Relaxed structures: Fd-3m Si(110) on P2/c Lu2WO6(001)

2 cells of Si(110) on 1 of Lu2WO6(001), with [001] along [010]; the film is strained by −2.9% and −4.1% in the plane and +2.5% along its normal. The learned potential PET-MAD placed the film on the substrate, for up to three pairs of terminations. DFT then relaxed up to 6 Å on each side of the interface, with the rest of the substrate held and the rest of the film rigid, and the same atoms of each slab alone.

The interface (H4Lu16O48Si48W8), relaxed in r2SCAN+rVV10:
124
Lattice="5.2086 0 0 0 7.4543 0 0 0 60.48" pbc="T T F"
O 2.037 0.87 7.099
O 0.066 6.546 8.262
W 1.328 0.436 8.589
Lu 1.212 4.472 8.586
O 0.496 2.238 8.661
O 2.45 6.17 8.679
O 2.64 0.897 9.982
O 5.128 4.483 10.144
Lu 3.919 6.3 10.182
Lu 4.263 2.369 10.388
O 2.451 4.023 10.352
O 0.094 0.431 10.554
W 1.252 4.483 11.819
O 2.458 6.103 11.847
O 0.687 2.741 11.86
Lu 1.588 0.678 12.085
O 5.108 5.643 12.274
O 3.339 2.046 12.462
O 1.823 4.286 13.556
O 0.165 0.738 13.742
Lu 3.568 5.606 13.845
O 2.797 0.177 14.115
W 3.932 1.838 14.212
O 4.481 3.596 14.212
O 5.023 5.966 15.423
O 2.504 2.248 15.468
Lu 1.242 0.15 15.683
Lu 0.957 3.877 15.683
O 5.023 1.788 15.943
O 2.504 5.506 15.898
O 4.481 4.158 17.154
W 3.932 5.916 17.154
O 2.797 0.123 17.251
Lu 3.568 2.148 17.521
O 0.165 7.016 17.625
O 1.823 3.468 17.81
O 3.386 5.717 18.922
O 5.043 2.169 19.107
Lu 1.641 7.037 19.21
O 2.411 1.608 19.48
W 1.277 3.269 19.577
O 0.727 5.027 19.577
O 2.705 3.679 20.833
O 0.185 7.397 20.788
Lu 3.966 1.581 21.048
Lu 4.252 5.308 21.048
O 0.185 3.219 21.309
O 2.705 6.937 21.264
O 0.727 5.589 22.519
W 1.277 7.347 22.519
O 2.411 1.554 22.616
Lu 1.641 3.579 22.886
O 5.043 0.992 22.99
O 3.386 4.899 23.175
O 1.851 7.138 24.272
O 0.153 3.603 24.478
Lu 3.573 1.039 24.594
O 2.758 3.062 24.852
W 3.937 4.698 24.945
O 4.489 6.467 24.922
O 4.999 1.462 26.242
O 2.59 5.17 26.319
Lu 0.943 6.722 26.278
Lu 1.326 2.997 26.464
O 2.442 0.833 26.584
O 5.149 4.633 26.685
O 3.034 2.967 27.779
O 4.602 6.96 27.776
W 3.844 1.238 27.895
Lu 3.808 4.975 28.284
O 0.013 2.182 28.875
O 2.89 0.588 29.328
Si 0.464 5.861 30.427
Si 0.683 2.324 30.474
Si 2.072 4.185 30.495
Si 1.813 0.32 30.634
Si 4.508 2.264 32.416
Si 3.194 0.359 32.528
Si 3.163 4.127 32.532
Si 4.571 5.957 32.492
Si 0.552 2.243 34.428
Si 1.924 0.388 34.482
Si 1.917 4.097 34.492
Si 0.581 5.976 34.48
Si 3.184 0.38 36.44
Si 4.529 2.244 36.44
Si 3.184 4.107 36.44
Si 4.529 5.971 36.44
Si 1.925 0.381 38.408
Si 0.58 2.244 38.408
Si 1.925 4.108 38.408
Si 0.58 5.971 38.408
Si 3.184 0.38 40.376
Si 4.529 2.244 40.376
Si 3.184 4.107 40.376
Si 4.529 5.971 40.376
Si 1.925 0.381 42.344
Si 0.58 2.244 42.344
Si 1.925 4.108 42.344
Si 0.58 5.971 42.344
Si 3.184 0.38 44.311
Si 4.529 2.244 44.312
Si 3.184 4.107 44.311
Si 4.529 5.971 44.312
Si 1.925 0.381 46.279
Si 0.58 2.244 46.279
Si 1.925 4.108 46.279
Si 0.58 5.971 46.279
Si 3.184 0.384 48.239
Si 4.527 2.248 48.239
Si 3.184 4.111 48.239
Si 4.527 5.975 48.239
Si 1.929 0.386 50.2
Si 0.574 2.249 50.2
Si 1.929 4.113 50.2
Si 0.574 5.976 50.2
Si 3.18 0.389 52.166
Si 4.529 2.253 52.166
Si 3.18 4.116 52.166
Si 4.529 5.98 52.166
H 2.244 0.389 53.328
H 0.256 2.256 53.329
H 2.244 4.116 53.328
H 0.256 5.983 53.329

The strained slab of Fd-3m Si(110) alone (H4Si48), relaxed in r2SCAN+rVV10:
52
Lattice="5.2086 0 0 0 7.4543 0 0 0 38.4" pbc="T T F"
Si 0.278 2.242 7.631
Si 0.279 5.969 7.631
Si 1.434 0.379 8.395
Si 1.434 4.106 8.394
Si 4.533 2.238 9.836
Si 4.533 5.966 9.836
Si 3.158 0.375 9.938
Si 3.158 4.102 9.938
Si 1.9 0.375 11.917
Si 0.538 2.239 11.861
Si 1.9 4.102 11.917
Si 0.538 5.966 11.861
Si 3.174 0.373 13.865
Si 4.519 2.237 13.866
Si 3.174 4.1 13.865
Si 4.519 5.964 13.866
Si 1.915 0.374 15.833
Si 0.57 2.237 15.833
Si 1.915 4.101 15.833
Si 0.57 5.964 15.833
Si 3.174 0.373 17.801
Si 4.519 2.237 17.801
Si 3.174 4.1 17.801
Si 4.519 5.964 17.801
Si 1.915 0.374 19.769
Si 0.57 2.237 19.769
Si 1.915 4.101 19.769
Si 0.57 5.964 19.769
Si 3.174 0.373 21.736
Si 4.519 2.237 21.736
Si 3.174 4.1 21.736
Si 4.519 5.964 21.736
Si 1.915 0.374 23.704
Si 0.57 2.237 23.704
Si 1.915 4.101 23.704
Si 0.57 5.964 23.704
Si 3.175 0.377 25.664
Si 4.517 2.241 25.664
Si 3.175 4.104 25.664
Si 4.517 5.968 25.664
Si 1.919 0.379 27.625
Si 0.564 2.242 27.625
Si 1.919 4.106 27.625
Si 0.564 5.969 27.625
Si 3.171 0.382 29.591
Si 4.519 2.246 29.591
Si 3.171 4.109 29.591
Si 4.519 5.973 29.591
H 2.234 0.382 30.753
H 0.246 2.249 30.754
H 2.234 4.109 30.753
H 0.246 5.976 30.754
